Relaxed structures from a DFT study of Zn on Cu's site at the coherent twin boundary on (111) in Cu (Fm-3m)

They can include metastable forms and reference structures, such as a clean host or a free molecule. Learned potentials proposed many of the starting structures, and made any amorphous part.

A guest at one site (Cu191Zn), relaxed in r2SCAN:
192
Lattice="7.5852 -4.3793 0 0 8.7586 0 0 0 33.0426" pbc="T T T"
Cu 5.057 -2.92 2.063
Cu 1.272 -0.734 2.074
Cu 3.795 -0.732 2.062
Cu 6.321 -0.726 2.062
Cu 0 1.468 2.074
Cu 2.528 1.459 2.063
Cu 5.054 1.458 2.062
Cu 3.79 3.647 2.062
Cu 6.314 3.645 2.074
Cu 1.264 3.653 2.062
Cu 0 5.84 2.063
Cu 2.532 5.838 2.062
Cu 6.321 -3.65 4.132
Cu 2.532 -1.462 4.131
Cu 5.059 -1.46 4.127
Cu 1.264 0.73 4.132
Cu 3.791 0.728 4.127
Cu 6.32 0.732 4.127
Cu 0 2.924 4.131
Cu 2.527 2.919 4.127
Cu 5.053 2.918 4.131
Cu 1.265 5.111 4.127
Cu 3.794 5.108 4.127
Cu 0 7.299 4.132
Cu 3.794 -2.191 6.191
Cu 6.321 -2.189 6.192
Cu 0 0 6.194
Cu 2.529 -0.001 6.192
Cu 5.057 0 6.19
Cu 1.264 2.19 6.192
Cu 3.791 2.189 6.191
Cu 6.32 2.19 6.192
Cu 0 4.381 6.191
Cu 2.528 4.379 6.19
Cu 5.057 4.379 6.192
Cu 1.265 6.569 6.192
Cu 5.057 -2.92 8.259
Cu 1.264 -0.73 8.26
Cu 3.793 -0.73 8.258
Cu 6.321 -0.729 8.258
Cu 0 1.46 8.26
Cu 2.528 1.46 8.259
Cu 5.056 1.46 8.258
Cu 1.264 3.65 8.258
Cu 3.792 3.649 8.258
Cu 6.321 3.649 8.26
Cu 0 5.839 8.259
Cu 2.529 5.839 8.258
Cu 3.793 -2.19 10.327
Cu 6.321 -2.189 10.327
Cu 0 0 10.327
Cu 2.529 0 10.327
Cu 5.057 0 10.327
Cu 1.264 2.19 10.327
Cu 3.793 2.19 10.327
Cu 6.321 2.189 10.327
Cu 0 4.379 10.327
Cu 2.528 4.379 10.327
Cu 5.057 4.379 10.327
Cu 1.264 6.569 10.327
Cu 6.321 -3.649 12.389
Cu 2.528 -1.46 12.389
Cu 5.057 -1.46 12.389
Cu 1.264 0.73 12.389
Cu 3.793 0.73 12.389
Cu 6.321 0.73 12.389
Cu 0 2.92 12.389
Cu 2.528 2.92 12.389
Cu 5.057 2.92 12.389
Cu 1.264 5.109 12.389
Cu 3.792 5.109 12.389
Cu 0 7.299 12.389
Cu 5.057 -2.92 14.452
Cu 1.264 -0.73 14.452
Cu 3.793 -0.73 14.453
Cu 6.321 -0.73 14.453
Cu 0 1.46 14.452
Cu 2.528 1.46 14.452
Cu 5.057 1.46 14.453
Cu 1.264 3.649 14.453
Cu 3.793 3.649 14.453
Cu 6.321 3.649 14.452
Cu 0 5.839 14.452
Cu 2.528 5.839 14.453
Cu 3.793 -2.19 16.516
Cu 6.321 -2.19 16.516
Cu 0 0 16.516
Cu 2.528 0 16.516
Cu 5.057 0 16.516
Cu 1.264 2.189 16.516
Cu 3.793 2.19 16.516
Cu 6.321 2.19 16.516
Cu 0 4.379 16.516
Cu 2.528 4.379 16.516
Cu 5.057 4.379 16.516
Cu 1.264 6.569 16.516
Cu 6.321 -3.649 18.579
Cu 2.528 -1.46 18.579
Cu 5.057 -1.46 18.579
Cu 1.264 0.73 18.579
Cu 3.793 0.73 18.579
Cu 6.321 0.73 18.579
Cu 0 2.92 18.579
Cu 2.528 2.919 18.579
Cu 5.057 2.92 18.579
Cu 1.264 5.109 18.579
Cu 3.793 5.109 18.579
Cu 0 7.299 18.579
Cu 5.057 -2.92 20.642
Cu 1.264 -0.73 20.642
Cu 3.793 -0.73 20.642
Cu 6.321 -0.73 20.642
Cu 0 1.46 20.642
Cu 2.528 1.46 20.642
Cu 5.057 1.46 20.642
Cu 1.264 3.649 20.642
Cu 3.792 3.649 20.642
Cu 6.321 3.649 20.642
Cu 0 5.839 20.642
Cu 2.528 5.839 20.642
Cu 3.793 -2.19 22.704
Cu 6.321 -2.189 22.704
Cu 0 0 22.704
Cu 2.529 0 22.704
Cu 5.057 0 22.705
Cu 1.264 2.19 22.704
Cu 3.793 2.19 22.704
Cu 6.321 2.189 22.704
Cu 0 4.379 22.704
Cu 2.528 4.379 22.705
Cu 5.057 4.379 22.704
Cu 1.264 6.569 22.704
Cu 6.321 -3.649 24.772
Cu 2.528 -1.46 24.772
Cu 5.056 -1.46 24.773
Cu 1.264 0.73 24.772
Cu 3.793 0.73 24.773
Cu 6.321 0.729 24.773
Cu 0 2.919 24.772
Cu 2.529 2.92 24.773
Cu 5.057 2.92 24.772
Cu 1.264 5.109 24.773
Cu 3.792 5.11 24.773
Cu 0 7.298 24.772
Cu 3.791 -2.189 26.841
Cu 6.32 -2.19 26.84
Cu 0 0 26.837
Cu 2.529 0.001 26.84
Cu 5.057 0 26.842
Cu 1.265 2.19 26.84
Cu 3.794 2.191 26.841
Cu 6.321 2.189 26.84
Cu 0 4.377 26.841
Cu 2.528 4.379 26.842
Cu 5.057 4.38 26.84
Cu 1.264 6.569 26.84
Cu 5.053 -2.918 28.901
Cu 1.264 -0.73 28.9
Cu 3.791 -0.728 28.905
Cu 6.32 -0.732 28.905
Cu 0 1.459 28.9
Cu 2.532 1.462 28.901
Cu 5.059 1.46 28.905
Cu 1.265 3.648 28.905
Cu 6.321 3.65 28.9
Cu 3.794 3.651 28.905
Cu 0 5.835 28.901
Cu 2.527 5.839 28.905
Cu 6.314 -3.645 30.958
Cu 2.528 -1.459 30.968
Cu 5.054 -1.458 30.969
Cu 1.272 0.734 30.958
Cu 3.795 0.732 30.969
Cu 6.321 0.726 30.969
Cu 0 2.919 30.968
Cu 2.532 2.921 30.969
Cu 5.057 2.92 30.968
Cu 1.264 5.106 30.969
Cu 3.79 5.111 30.969
Cu 0 7.29 30.958
Cu 3.793 -2.19 33.037
Cu 6.314 -2.178 33.037
Zn 0 0 33.037
Cu 2.541 0 33.037
Cu 5.057 0 33.037
Cu 1.271 2.201 33.037
Cu 3.793 2.19 33.037
Cu 6.314 2.178 33.037
Cu 0 4.379 33.037
Cu 2.528 4.379 33.037
Cu 5.044 4.379 33.037
Cu 1.271 6.558 33.037
